Relaxed structures from a DFT study of the etch step (*Si)GeH3 + H2O(g) → *SiH + GeH3(OH)(g) (H2O breaking the last Ge-Si back bond) on Si(111), with one H on each top Si atom

They can include metastable forms, forms that only their symmetry keeps from distorting, and reference structures, such as a clean host or a free molecule. Many lattices were held, and may come from another functional. Learned potentials proposed many of the starting structures, and made any amorphous part.

A slab (1 Ge, 22 H, 1 O and 54 Si atoms), relaxed in r2SCAN+rVV10 with the first 27 atoms held:
78
Lattice="11.531 0 0 -5.7655 9.9861 0 0 0 27.5" pbc="T T F"
H 1.922 1.11 6
H 5.765 1.11 6
H 9.609 1.11 6
H 0 4.438 6
H 3.844 4.438 6
H 7.687 4.438 6
H -1.922 7.767 6
H 1.922 7.767 6
H 5.766 7.767 6
Si 1.922 1.11 7.496
Si 5.765 1.11 7.496
Si 9.609 1.11 7.496
Si 0 4.438 7.496
Si 3.844 4.438 7.496
Si 7.687 4.438 7.496
Si -1.922 7.767 7.496
Si 1.922 7.767 7.496
Si 5.766 7.767 7.496
Si 0 0 8.28
Si 3.844 0 8.28
Si 7.687 0 8.28
Si -1.922 3.329 8.28
Si 1.922 3.329 8.28
Si 5.766 3.329 8.28
Si -3.844 6.657 8.28
Si 0 6.657 8.28
Si 3.844 6.657 8.28
Si 0 0.002 10.628
Si 7.688 -0.001 10.629
Si -1.92 3.327 10.629
Si 1.922 3.328 10.629
Si 5.766 3.328 10.629
Si -0.001 6.657 10.627
Si 3.844 6.656 10.628
Si 7.685 6.653 10.626
Si -1.922 9.985 10.626
Si 0.003 2.219 11.423
Si 3.845 2.216 11.41
Si 7.689 2.218 11.415
Si -1.923 5.547 11.409
Si 1.922 5.548 11.411
Si 5.765 5.546 11.419
Si -3.844 8.872 11.405
Si 0 8.875 11.413
Si 3.845 8.875 11.411
Si 0.007 2.225 13.779
Si 3.848 2.221 13.759
Si 7.69 2.219 13.767
Si -1.92 5.545 13.757
Si 1.923 5.546 13.759
Si 5.761 5.541 13.772
Si -3.841 8.867 13.751
Si 0.002 8.875 13.763
Si 3.846 8.874 13.762
Si 1.931 1.097 14.513
Si 5.768 1.107 14.524
Si 9.614 1.106 14.522
Si 0.002 4.447 14.535
Si 3.836 4.434 14.54
Si 7.692 4.438 14.528
Si -1.92 7.762 14.521
Si 1.925 7.765 14.524
Si 5.768 7.764 14.523
H 1.956 1.058 16.008
H 5.768 1.106 16.02
H 9.606 1.095 16.022
H 7.702 4.436 16.024
H -0.004 4.466 16.026
H -1.926 7.764 16.016
H 1.927 7.772 16.019
H 5.772 7.78 16.02
Ge 3.792 4.398 16.925
H 3.668 2.953 17.42
H 5.083 4.981 17.5
H 2.607 5.194 17.468
H -0.259 1.932 17.628
H 1.236 2.073 17.862
O 0.407 2.555 17.939

A slab (1 Ge, 22 H, 1 O and 54 Si atoms), relaxed in r2SCAN+rVV10 with the first 27 atoms held:
78
Lattice="11.531 0 0 -5.7655 9.9861 0 0 0 27.5" pbc="T T F"
H 1.922 1.11 6
H 5.765 1.11 6
H 9.609 1.11 6
H 0 4.438 6
H 3.844 4.438 6
H 7.687 4.438 6
H -1.922 7.767 6
H 1.922 7.767 6
H 5.766 7.767 6
Si 1.922 1.11 7.496
Si 5.765 1.11 7.496
Si 9.609 1.11 7.496
Si 0 4.438 7.496
Si 3.844 4.438 7.496
Si 7.687 4.438 7.496
Si -1.922 7.767 7.496
Si 1.922 7.767 7.496
Si 5.766 7.767 7.496
Si 0 0 8.28
Si 3.844 0 8.28
Si 7.687 0 8.28
Si -1.922 3.329 8.28
Si 1.922 3.329 8.28
Si 5.766 3.329 8.28
Si -3.844 6.657 8.28
Si 0 6.657 8.28
Si 3.844 6.657 8.28
Si 0.001 0.001 10.628
Si 3.844 0.003 10.629
Si 7.688 0 10.627
Si -1.921 3.328 10.628
Si 1.924 3.328 10.629
Si 5.764 3.33 10.63
Si 0.001 6.659 10.623
Si 3.846 6.657 10.628
Si 7.686 6.658 10.628
Si 0.002 2.219 11.414
Si 3.845 2.22 11.424
Si 7.687 2.219 11.412
Si -1.92 5.549 11.405
Si 1.922 5.549 11.407
Si 5.767 5.547 11.422
Si -3.843 8.877 11.414
Si 0 8.877 11.408
Si 3.845 8.876 11.412
Si 0.004 2.219 13.766
Si 3.847 2.223 13.778
Si 7.688 2.217 13.761
Si -1.917 5.549 13.751
Si 1.924 5.549 13.754
Si 5.766 5.545 13.777
Si -3.841 8.878 13.765
Si 0.002 8.878 13.756
Si 3.846 8.876 13.763
Si 1.925 1.109 14.531
Si 5.769 1.106 14.527
Si 9.611 1.11 14.522
Si 0.003 4.441 14.518
Si 3.837 4.444 14.534
Si 7.699 4.436 14.516
Si -1.917 7.765 14.519
Si 1.923 7.767 14.518
Si 5.768 7.768 14.527
H 1.92 1.106 16.027
H 5.777 1.079 16.02
H 9.603 1.111 16.019
H 0 4.447 16.014
H 7.738 4.435 16.009
H 3.801 4.467 16.024
H -1.914 7.761 16.016
H 1.92 7.768 16.014
H 5.762 7.776 16.023
H 6.439 2.835 17.668
O 5.623 3.344 17.684
H 6.924 5.7 18.059
H 4.45 5.528 18.512
Ge 5.8 4.844 18.645
H 6.115 4.47 20.094

A slab (1 Ge, 22 H, 1 O and 54 Si atoms), relaxed in r2SCAN+rVV10 with the first 27 atoms held:
78
Lattice="11.531 0 0 -5.7655 9.9861 0 0 0 27.5" pbc="T T F"
H 1.922 1.11 6
H 5.765 1.11 6
H 9.609 1.11 6
H 0 4.438 6
H 3.844 4.438 6
H 7.687 4.438 6
H -1.922 7.767 6
H 1.922 7.767 6
H 5.766 7.767 6
Si 1.922 1.11 7.496
Si 5.765 1.11 7.496
Si 9.609 1.11 7.496
Si 0 4.438 7.496
Si 3.844 4.438 7.496
Si 7.687 4.438 7.496
Si -1.922 7.767 7.496
Si 1.922 7.767 7.496
Si 5.766 7.767 7.496
Si 0 0 8.28
Si 3.844 0 8.28
Si 7.687 0 8.28
Si -1.922 3.329 8.28
Si 1.922 3.329 8.28
Si 5.766 3.329 8.28
Si -3.844 6.657 8.28
Si 0 6.657 8.28
Si 3.844 6.657 8.28
Si 0.002 -0.001 10.628
Si 3.845 0 10.626
Si 7.688 0 10.629
Si -1.921 3.329 10.628
Si 1.923 3.327 10.628
Si 5.765 3.329 10.627
Si -3.841 6.657 10.627
Si 0 6.658 10.626
Si 3.845 6.658 10.628
Si 0.002 2.22 11.412
Si 3.844 2.218 11.414
Si 7.688 2.219 11.415
Si -1.92 5.547 11.414
Si 1.923 5.547 11.411
Si 5.768 5.548 11.41
Si -3.841 8.876 11.412
Si 0.001 8.877 11.412
Si 3.846 8.877 11.416
Si 0.007 2.22 13.763
Si 3.845 2.22 13.768
Si 7.682 2.221 13.765
Si -1.921 5.546 13.764
Si 1.926 5.544 13.761
Si 5.766 5.545 13.76
Si -3.838 8.877 13.763
Si 0 8.876 13.763
Si 3.845 8.871 13.771
Si 1.925 1.107 14.531
Si 5.766 1.106 14.531
Si 9.611 1.113 14.513
Si 0.002 4.437 14.528
Si 3.846 4.438 14.534
Si 7.688 4.44 14.529
Si -1.919 7.764 14.529
Si 1.919 7.762 14.526
Si 5.774 7.764 14.523
H 1.92 1.102 16.026
H 5.772 1.1 16.026
H 9.611 1.138 16.012
H -0.001 4.438 16.023
H 7.693 4.439 16.024
H -1.92 7.766 16.024
H 1.911 7.76 16.021
H 5.787 7.763 16.018
Ge 3.853 4.456 16.912
H 3.845 9.574 17.317
H 3.819 5.899 17.422
H 2.631 3.728 17.466
H 5.116 3.791 17.452
H 3.933 8.07 17.505
O 3.873 8.894 17.999

A slab (1 Ge, 22 H, 1 O and 54 Si atoms), relaxed in r2SCAN+rVV10 with the first 27 atoms held:
78
Lattice="11.531 0 0 -5.7655 9.9861 0 0 0 27.5" pbc="T T F"
H 1.922 1.11 6
H 5.765 1.11 6
H 9.609 1.11 6
H 0 4.438 6
H 3.844 4.438 6
H 7.687 4.438 6
H -1.922 7.767 6
H 1.922 7.767 6
H 5.766 7.767 6
Si 1.922 1.11 7.496
Si 5.765 1.11 7.496
Si 9.609 1.11 7.496
Si 0 4.438 7.496
Si 3.844 4.438 7.496
Si 7.687 4.438 7.496
Si -1.922 7.767 7.496
Si 1.922 7.767 7.496
Si 5.766 7.767 7.496
Si 0 0 8.28
Si 3.844 0 8.28
Si 7.687 0 8.28
Si -1.922 3.329 8.28
Si 1.922 3.329 8.28
Si 5.766 3.329 8.28
Si -3.844 6.657 8.28
Si 0 6.657 8.28
Si 3.844 6.657 8.28
Si 0 0.001 10.627
Si 3.844 0 10.627
Si 7.687 0.001 10.628
Si 1.922 3.329 10.628
Si 5.766 3.327 10.629
Si 9.608 3.328 10.629
Si -3.843 6.657 10.627
Si -0.001 6.658 10.628
Si 3.844 6.657 10.628
Si 0 2.219 11.414
Si 3.844 2.218 11.414
Si 7.688 2.219 11.417
Si -1.922 5.547 11.413
Si 1.922 5.548 11.412
Si 5.767 5.547 11.411
Si -3.843 8.876 11.409
Si 0 8.877 11.414
Si 3.844 8.876 11.412
Si 0 2.219 13.765
Si 3.844 2.22 13.764
Si 7.688 2.219 13.77
Si -1.922 5.548 13.763
Si 1.922 5.547 13.762
Si 5.765 5.542 13.762
Si -3.837 8.878 13.759
Si -0.001 8.877 13.764
Si 3.84 8.879 13.762
Si 1.922 1.109 14.526
Si 5.765 1.109 14.53
Si 9.611 1.11 14.529
Si 0 4.438 14.526
Si 3.842 4.438 14.532
Si 7.69 4.439 14.53
Si -1.92 7.765 14.526
Si 1.921 7.767 14.526
Si 5.767 7.767 14.504
H 1.921 1.096 16.021
H 5.764 1.104 16.024
H 9.614 1.104 16.024
H -0.002 4.441 16.021
H 7.695 4.445 16.025
H -1.924 7.767 16.021
H 1.921 7.772 16.021
H 5.769 7.769 16.001
Ge 3.833 4.436 16.909
H 2.671 3.604 17.448
H 3.672 5.867 17.43
H 5.142 3.874 17.462
H 5.813 7.712 17.934
O 5.738 7.597 18.887
H 5.025 6.959 18.989

A slab (1 Ge, 22 H, 1 O and 54 Si atoms), relaxed in r2SCAN+rVV10 with the first 27 atoms held:
78
Lattice="11.531 0 0 -5.7655 9.9861 0 0 0 27.5" pbc="T T F"
H 1.922 1.11 6
H 5.765 1.11 6
H 9.609 1.11 6
H 0 4.438 6
H 3.844 4.438 6
H 7.687 4.438 6
H -1.922 7.767 6
H 1.922 7.767 6
H 5.766 7.767 6
Si 1.922 1.11 7.496
Si 5.765 1.11 7.496
Si 9.609 1.11 7.496
Si 0 4.438 7.496
Si 3.844 4.438 7.496
Si 7.687 4.438 7.496
Si -1.922 7.767 7.496
Si 1.922 7.767 7.496
Si 5.766 7.767 7.496
Si 0 0 8.28
Si 3.844 0 8.28
Si 7.687 0 8.28
Si -1.922 3.329 8.28
Si 1.922 3.329 8.28
Si 5.766 3.329 8.28
Si -3.844 6.657 8.28
Si 0 6.657 8.28
Si 3.844 6.657 8.28
Si 0 0 10.627
Si 3.844 0.001 10.627
Si 7.688 0.001 10.628
Si -1.922 3.328 10.628
Si 1.922 3.329 10.628
Si 5.766 3.329 10.629
Si -3.844 6.657 10.627
Si 0 6.658 10.627
Si 3.844 6.657 10.628
Si 0.001 2.219 11.414
Si 3.844 2.219 11.414
Si 7.687 2.219 11.416
Si -1.922 5.548 11.412
Si 1.922 5.548 11.413
Si 5.767 5.548 11.414
Si -3.843 8.876 11.411
Si 0 8.877 11.412
Si 3.844 8.876 11.413
Si 0.001 2.219 13.765
Si 3.844 2.224 13.765
Si 7.687 2.219 13.767
Si -1.922 5.547 13.761
Si 1.927 5.544 13.763
Si 5.761 5.545 13.765
Si -3.842 8.877 13.76
Si 0 8.877 13.762
Si 3.844 8.876 13.765
Si 1.924 1.109 14.524
Si 5.765 1.109 14.526
Si 9.611 1.109 14.525
Si 0.001 4.439 14.523
Si 3.844 4.438 14.545
Si 7.688 4.44 14.526
Si -1.921 7.766 14.522
Si 1.922 7.765 14.523
Si 5.768 7.766 14.523
H 1.921 1.1 16.019
H 5.767 1.102 16.022
H 9.612 1.108 16.021
H -0.007 4.44 16.018
H 7.697 4.442 16.021
H -1.921 7.766 16.017
H 1.918 7.77 16.019
H 5.774 7.772 16.018
Ge 3.838 4.451 16.927
H 3.824 5.901 17.414
H 2.596 3.739 17.455
H 5.087 3.762 17.468
H 3.686 5.87 20.142
O 3.88 4.932 20.226
H 3.808 4.752 21.168

A slab (1 Ge, 22 H, 1 O and 54 Si atoms), relaxed in r2SCAN+rVV10 with the first 27 atoms held:
78
Lattice="11.531 0 0 -5.7655 9.9861 0 0 0 27.5" pbc="T T F"
H 1.922 1.11 6
H 5.765 1.11 6
H 9.609 1.11 6
H 0 4.438 6
H 3.844 4.438 6
H 7.687 4.438 6
H -1.922 7.767 6
H 1.922 7.767 6
H 5.766 7.767 6
Si 1.922 1.11 7.496
Si 5.765 1.11 7.496
Si 9.609 1.11 7.496
Si 0 4.438 7.496
Si 3.844 4.438 7.496
Si 7.687 4.438 7.496
Si -1.922 7.767 7.496
Si 1.922 7.767 7.496
Si 5.766 7.767 7.496
Si 0 0 8.28
Si 3.844 0 8.28
Si 7.687 0 8.28
Si -1.922 3.329 8.28
Si 1.922 3.329 8.28
Si 5.766 3.329 8.28
Si -3.844 6.657 8.28
Si 0 6.657 8.28
Si 3.844 6.657 8.28
Si 0 0 10.627
Si 7.687 0 10.628
Si -1.922 3.331 10.626
Si 1.924 3.328 10.628
Si 5.765 3.327 10.629
Si -3.844 6.656 10.628
Si 0.002 6.658 10.629
Si 3.844 6.657 10.628
Si -1.921 9.985 10.627
Si 0 2.22 11.408
Si 3.844 2.215 11.417
Si 7.69 2.22 11.411
Si -1.92 5.549 11.413
Si 1.924 5.546 11.414
Si 5.766 5.546 11.415
Si -3.843 8.876 11.411
Si 0.001 8.877 11.416
Si 3.844 8.876 11.413
Si -0.003 2.22 13.756
Si 3.851 2.213 13.769
Si 7.689 2.219 13.759
Si -1.921 5.549 13.764
Si 1.926 5.545 13.766
Si 5.766 5.542 13.766
Si -3.845 8.874 13.761
Si 0.005 8.882 13.768
Si 3.843 8.876 13.764
Si 1.917 1.109 14.515
Si 5.777 1.112 14.538
Si 9.61 1.11 14.522
Si 0.002 4.437 14.524
Si 3.845 4.43 14.534
Si 7.692 4.436 14.526
Si -1.918 7.77 14.522
Si 1.923 7.764 14.528
Si 5.764 7.763 14.522
H 1.879 1.1 16.01
H 5.794 1.114 16.029
H 9.614 1.113 16.017
H -0.001 4.432 16.02
H 7.702 4.435 16.021
H -1.926 7.766 16.02
H 1.924 7.766 16.023
H 5.766 7.766 16.018
Ge 3.856 4.376 16.911
H 2.727 3.468 17.413
H 5.176 3.816 17.436
H 3.632 5.763 17.512
H -2.328 9.844 17.692
O 3.969 0.622 17.939
H 3.345 1.356 17.933

A free molecule (1 Ge, 4 H and 1 O atoms), relaxed in r2SCAN+rVV10:
6
pbc="F F F"
Ge 0.127 0.366 0.22
H -1.187 1.144 0.316
H 0.455 -0.282 1.567
H 1.263 1.244 -0.276
O -0.009 -0.899 -1.034
H -0.649 -1.575 -0.792

A free molecule (1 Ge, 4 H and 1 O atoms), relaxed in r2SCAN+rVV10:
6
pbc="F F F"
Ge 0.298 0.302 -0.136
H 1.108 1.119 0.857
H 1.191 -0.578 -1.013
H -0.585 1.191 -1.013
O -0.722 -0.726 0.909
H -1.289 -1.308 0.396
